Relaxed surfaces of ReAlO2F4 (P4/mmm)

Miller indices refer to the conventional cell with roughly a = 3.7 Å, c = 7.6 Å. A slab's termination, or an adsorbate's site, needn't be the most stable one. Unless it was free, the lattice is the bulk crystal's, which may come from another functional.

A (001) slab (4 Al, 16 F, 8 O and 4 Re atoms), relaxed in r2SCAN+rVV10 with the first 14 atoms held:
32
Lattice="5.2116 0 0 0 5.2116 0 0 0 29.7438" pbc="T T F"
Re 0 0 12.848
O 1.303 1.303 12.848
O 3.909 1.303 12.848
Re 2.606 2.606 12.848
O 1.303 3.909 12.848
O 3.909 3.909 12.848
F 0 0 14.872
F 2.606 2.606 14.872
Al 0 0 16.654
F 1.303 1.303 16.654
F 3.909 1.303 16.654
Al 2.606 2.606 16.654
F 1.303 3.909 16.654
F 3.909 3.909 16.654
F 0 0 7.239
Al 0 0 8.896
F 1.349 1.349 8.984
F 3.862 1.349 8.984
F 1.349 3.862 8.984
F 3.862 3.862 8.984
Al 2.606 2.606 9.152
F 0 0 10.762
F 2.606 2.606 10.871
F 0 0 18.423
F 2.606 2.606 18.453
Re 0 0 20.38
O 1.303 1.303 20.52
O 3.909 1.303 20.52
O 1.303 3.909 20.52
O 3.909 3.909 20.52
Re 2.606 2.606 20.606
F 2.606 2.606 22.481

A (001) slab (2 Al, 8 F, 4 O and 2 Re atoms), relaxed in r2SCAN+rVV10 with the first 8 atoms held:
16
Lattice="3.6852 0 0 0 3.6852 0 0 0 27.9616" pbc="T T F"
Re 0 0 11.066
O 1.843 0 11.066
O 0 1.843 11.066
F 0 0 13.09
Al 0 0 14.872
F 1.843 0 14.872
F 0 1.843 14.872
F 0 0 16.654
F 1.843 0 6.939
F 0 1.843 6.939
Al 0 0 7.241
F 0 0 8.932
Re 0 0 18.729
O 1.843 0 18.684
O 0 1.843 18.684
F 0 0 20.582

A (110) slab (4 Al, 16 F, 8 O and 4 Re atoms), relaxed in r2SCAN+rVV10:
32
Lattice="5.2116 0 0 0 7.6119 0 0 0 24.9432" pbc="T T F"
O 3.072 0 7.122
F 3.237 3.806 7.291
Re 2.69 0 8.759
F 2.66 2.007 8.929
Al 2.757 3.806 8.862
F 2.66 5.605 8.929
O 1.025 0 9.485
F 1.208 3.806 9.725
O 3.791 0 10.183
F 3.943 3.806 10.157
Re 0.184 0 11.217
F 0.194 2.036 11.23
Al 0.192 3.806 11.243
F 0.194 5.576 11.23
O 1.716 0 12.224
F 1.695 3.806 12.259
O 4.321 0 12.719
F 4.301 3.806 12.684
Re 2.79 0 13.727
F 2.8 2.036 13.713
Al 2.798 3.806 13.701
F 2.8 5.576 13.713
O 1.185 0 14.76
F 1.337 3.806 14.786
F 3.814 3.806 15.218
O 3.631 0 15.458
F 0.054 2.007 16.014
F 0.054 5.605 16.014
Al 0.151 3.806 16.081
Re 0.084 0 16.184
F 0.631 3.806 17.652
O 0.466 0 17.821

A (112) slab (5 Al, 20 F, 10 O and 5 Re atoms), relaxed in r2SCAN+rVV10 with the first 14 atoms held:
40
Lattice="5.2116 0 0 0 9.2251 0 0 0 25.4071" pbc="T T F"
F 0 1.667 11.56
O 1.303 4.073 11.628
O 3.909 4.073 11.628
F 1.303 8.685 11.628
F 3.909 8.685 11.628
F 2.606 6.479 11.697
Re 0 3.337 12.704
Al 2.606 7.949 12.704
F 2.606 0.195 13.71
O 1.303 2.601 13.779
O 3.909 2.601 13.779
F 0 5.006 13.847
F 1.303 7.213 13.779
F 3.909 7.213 13.779
O 0.001 7.231 7.043
F 2.606 1.362 7.096
F 5.211 4.524 7.385
Re 0 6.143 8.338
Al 2.606 1.581 8.697
F 2.606 3.17 9.273
O 1.38 5.651 9.356
O 3.83 5.652 9.355
F 1.266 0.89 9.506
F 3.946 0.89 9.506
F 0 7.93 9.588
Al 0 0.119 10.616
Re 2.606 4.82 10.563
Re 2.606 1.854 14.845
Al 0 6.554 14.791
F 0 7.968 15.819
F 1.266 5.783 15.901
F 3.946 5.783 15.901
O 1.38 1.022 16.051
O 3.83 1.021 16.052
F 2.606 3.503 16.135
Al 2.606 5.093 16.71
Re 0 0.53 17.069
F 5.211 2.149 18.022
F 2.606 5.311 18.311
O 0.001 8.667 18.364
